Relaxed point defects in Ti2AlC (P63/mmc)

Each is one defect in a periodic cell, named by the atoms that it adds and removes. Nearby atoms may have rearranged, and its site needn't be the most stable one. Unless it was free, the lattice is the bulk crystal's, which may come from another functional.

One interstitial He atom (Al6C6HeTi12), relaxed in r2SCAN with the lattice free:
25
Lattice="-4.6181 -2.6663 0 9.2362 0 0 0 0 13.7145" pbc="T T T"
C 4.618 -2.645 0.01
C 3.092 -0.002 0.01
C 6.144 -0.002 0.01
Ti 0 -1.774 1.142
Ti 3.08 -1.771 1.142
Ti 6.156 -1.771 1.142
Al 1.539 -0.883 3.424
Al 4.618 -0.883 3.424
Al 7.697 -0.883 3.424
Ti 0 -1.774 5.706
Ti 3.08 -1.771 5.706
Ti 6.156 -1.771 5.706
C 4.618 -2.645 6.838
C 3.092 -0.002 6.838
C 6.144 -0.002 6.838
Ti 1.539 -0.883 7.968
Ti 4.618 -0.883 8.034
Ti 7.697 -0.883 7.968
Al -2.409 -2.159 10.281
Al 2.409 -2.159 10.281
Al 0 -0.999 10.281
He 4.618 -0.883 10.281
Ti 4.618 -0.883 12.529
Ti 1.539 -0.883 12.594
Ti 7.697 -0.883 12.594
